Relaxed structures: Im-3m Ta(110) on I-4 ZnAl2Se4(100)

15 cells of Ta(110) on 2 of ZnAl2Se4(100), with [1-13] along [010]; the film is strained by +4.8% and −0.2% in the plane and −2.1% along its normal. The learned potential PET-MAD placed the film on the substrate, for up to three pairs of terminations. DFT then relaxed up to 6 Å on each side of the interface, with the rest of the substrate held and the rest of the film rigid, and the same atoms of each slab alone.

The interface (Al28Se56Ta75Zn14), relaxed in r2SCAN+rVV10:
173
Lattice="5.5429 0 0 0 21.7036 0 0 0 43.2" pbc="T T F"
Se 1.463 1.282 6.635
Se 1.463 12.134 6.635
Se 4.113 4.137 6.747
Se 4.113 14.989 6.747
Al 2.74 2.65 7.978
Al 2.74 13.502 7.978
Zn 0.349 0.457 8.467
Zn 0.349 11.309 8.467
Al 5.171 4.981 8.568
Al 5.171 15.833 8.568
Se 4.135 6.881 9.524
Se 4.135 17.733 9.524
Se 1.417 3.954 9.641
Se 1.454 9.416 9.578
Se 1.417 14.806 9.641
Se 1.454 20.268 9.578
Se 4.095 1.47 9.674
Se 4.095 12.322 9.674
Zn 2.758 5.45 11.024
Al 0.011 8.152 11.006
Al 2.786 10.835 10.992
Zn 2.758 16.302 11.024
Al 0.011 19.004 11.006
Al 2.786 21.687 10.992
Se 1.373 1.414 12.322
Se 1.373 12.266 12.322
Se 4.231 3.991 12.374
Se 4.083 9.417 12.409
Se 4.231 14.843 12.374
Se 4.083 20.269 12.409
Se 1.403 6.86 12.466
Se 1.403 17.712 12.466
Zn 0 0 13.778
Al 2.771 2.713 13.778
Al 0 5.426 13.778
Zn 0 10.852 13.778
Al 2.771 13.565 13.778
Al 0 16.278 13.778
Se 4.14 6.86 15.089
Se 1.46 9.417 15.146
Se 4.14 17.712 15.089
Se 1.46 20.269 15.146
Se 4.175 1.435 15.237
Se 1.312 3.991 15.181
Se 4.175 12.286 15.237
Se 1.312 14.843 15.181
Al 2.771 0 16.549
Zn 2.771 5.426 16.549
Al 0 8.139 16.549
Al 2.771 10.852 16.549
Zn 2.771 16.278 16.549
Al 0 18.991 16.549
Se 1.368 1.435 17.861
Se 4.231 3.991 17.917
Se 1.368 12.286 17.861
Se 4.231 14.843 17.917
Se 1.403 6.86 18.009
Se 4.083 9.417 17.952
Se 1.403 17.712 18.009
Se 4.083 20.269 17.952
Zn 0 0 19.32
Al 2.771 2.713 19.32
Al 0 5.426 19.32
Zn 0 10.852 19.32
Al 2.771 13.565 19.32
Al 0 16.278 19.32
Se 1.484 20.164 20.51
Se 4.142 6.901 20.596
Se 4.112 17.683 20.626
Se 1.299 3.995 20.739
Se 1.42 9.459 20.739
Se 4.162 1.408 20.784
Se 4.241 12.327 20.761
Se 1.304 14.835 20.751
Zn 2.662 5.573 22.05
Al 2.897 10.842 22.049
Al 0.007 19.011 21.991
Al 2.806 21.518 21.967
Al 5.533 8.109 22.133
Zn 2.664 16.314 22.146
Se 1.21 1.042 23.222
Se 4.176 4.225 23.388
Se 4.056 9.361 23.475
Se 4.316 15.181 23.545
Se 4.174 20.239 23.485
Se 1.363 17.901 23.579
Se 1.299 6.862 23.684
Se 1.856 12.193 23.706
Al 2.671 2.618 24.17
Al 5.084 17.008 25.031
Al 3.333 13.584 25.079
Al 5.247 5.724 25.223
Zn 0.611 21.09 25.186
Zn 2.356 10.277 25.3
Se 0.982 3.508 25.656
Se 1.356 15.29 25.732
Se 3.729 1.202 25.808
Se 5.053 11.497 25.777
Ta 4.631 3.473 27.541
Ta 1.342 7.8 27.493
Ta 3.861 9.306 27.491
Ta 2.856 17.951 27.458
Ta 5.451 19.329 27.487
Ta 2.452 20.815 27.459
Ta 2.068 2.055 27.608
Ta 1.759 5.041 27.604
Ta 3.442 12.206 27.629
Ta 0.502 13.518 27.552
Ta 3.14 15.001 27.594
Ta 5.213 0.45 27.711
Ta 4.264 6.441 27.66
Ta 0.99 10.634 27.672
Ta 0.135 16.511 27.678
Ta 3.569 1.294 29.847
Ta 0.568 2.755 29.813
Ta 3.19 4.211 29.817
Ta 0.228 5.666 29.823
Ta 2.761 7.12 29.828
Ta 5.384 8.541 29.76
Ta 4.644 14.33 29.83
Ta 1.689 15.764 29.849
Ta 4.228 17.249 29.827
Ta 1.325 18.635 29.758
Ta 3.95 20.103 29.757
Ta 2.456 9.96 29.851
Ta 4.981 11.424 29.857
Ta 2.007 12.868 29.854
Ta 1.049 21.511 29.862
Ta 5.017 0.577 32.092
Ta 2.061 2.024 32.092
Ta 4.648 3.47 32.092
Ta 1.691 4.917 32.092
Ta 4.278 6.364 32.092
Ta 1.322 7.811 32.092
Ta 3.909 9.258 32.092
Ta 0.952 10.705 32.092
Ta 3.539 12.152 32.092
Ta 0.583 13.599 32.092
Ta 3.17 15.046 32.092
Ta 0.213 16.493 32.092
Ta 2.8 17.939 32.092
Ta 5.387 19.386 32.092
Ta 2.43 20.833 32.092
Ta 3.539 1.3 34.413
Ta 0.583 2.747 34.413
Ta 3.169 4.194 34.413
Ta 0.213 5.641 34.413
Ta 2.8 7.088 34.413
Ta 5.386 8.535 34.413
Ta 2.43 9.982 34.413
Ta 5.017 11.428 34.413
Ta 2.061 12.875 34.413
Ta 4.647 14.322 34.413
Ta 1.691 15.769 34.413
Ta 4.278 17.216 34.413
Ta 1.322 18.663 34.413
Ta 3.908 20.11 34.413
Ta 0.952 21.557 34.413
Ta 5.016 0.58 36.57
Ta 2.06 2.026 36.57
Ta 4.647 3.473 36.57
Ta 1.69 4.92 36.57
Ta 4.277 6.367 36.57
Ta 1.321 7.814 36.57
Ta 3.908 9.261 36.57
Ta 0.951 10.708 36.57
Ta 3.538 12.155 36.57
Ta 0.582 13.602 36.57
Ta 3.168 15.049 36.57
Ta 0.212 16.495 36.57
Ta 2.799 17.942 36.57
Ta 5.386 19.389 36.57
Ta 2.429 20.836 36.57

The strained slab of Im-3m Ta(110) alone (Ta75), relaxed in r2SCAN+rVV10:
75
Lattice="5.5429 0 0 0 21.7036 0 0 0 22.4" pbc="T T F"
Ta 4.996 0.554 6.745
Ta 2.041 2 6.745
Ta 4.625 3.448 6.745
Ta 1.67 4.895 6.745
Ta 4.257 6.343 6.745
Ta 1.301 7.788 6.745
Ta 3.885 9.236 6.745
Ta 0.932 10.682 6.745
Ta 3.518 12.13 6.745
Ta 0.562 13.577 6.745
Ta 3.148 15.023 6.745
Ta 0.191 16.47 6.745
Ta 2.779 17.917 6.745
Ta 5.365 19.365 6.745
Ta 2.409 20.81 6.744
Ta 3.518 1.278 8.924
Ta 0.562 2.724 8.923
Ta 3.148 4.171 8.924
Ta 0.192 5.618 8.924
Ta 2.779 7.065 8.924
Ta 5.365 8.512 8.923
Ta 2.409 9.959 8.924
Ta 4.996 11.406 8.924
Ta 2.04 12.853 8.924
Ta 4.627 14.3 8.924
Ta 1.67 15.747 8.924
Ta 4.257 17.194 8.924
Ta 1.301 18.64 8.924
Ta 3.887 20.087 8.924
Ta 0.931 21.534 8.924
Ta 4.995 0.551 11.201
Ta 2.039 1.998 11.201
Ta 4.626 3.445 11.201
Ta 1.67 4.892 11.201
Ta 4.256 6.339 11.201
Ta 1.3 7.786 11.201
Ta 3.887 9.233 11.201
Ta 0.931 10.68 11.201
Ta 3.517 12.127 11.201
Ta 0.561 13.573 11.201
Ta 3.148 15.02 11.201
Ta 0.192 16.467 11.201
Ta 2.778 17.914 11.201
Ta 5.365 19.361 11.201
Ta 2.409 20.808 11.201
Ta 3.517 1.275 13.522
Ta 0.561 2.722 13.522
Ta 3.148 4.169 13.522
Ta 0.191 5.616 13.522
Ta 2.778 7.062 13.522
Ta 5.365 8.509 13.522
Ta 2.409 9.956 13.522
Ta 4.995 11.403 13.522
Ta 2.039 12.85 13.522
Ta 4.626 14.297 13.522
Ta 1.67 15.744 13.522
Ta 4.256 17.191 13.522
Ta 1.3 18.638 13.522
Ta 3.887 20.085 13.522
Ta 0.93 21.532 13.522
Ta 4.994 0.554 15.679
Ta 2.038 2.001 15.679
Ta 4.625 3.448 15.679
Ta 1.669 4.895 15.679
Ta 4.255 6.342 15.679
Ta 1.299 7.789 15.679
Ta 3.886 9.236 15.679
Ta 0.93 10.683 15.679
Ta 3.516 12.13 15.679
Ta 0.56 13.576 15.679
Ta 3.147 15.023 15.679
Ta 0.191 16.47 15.679
Ta 2.777 17.917 15.679
Ta 5.364 19.364 15.679
Ta 2.408 20.811 15.679
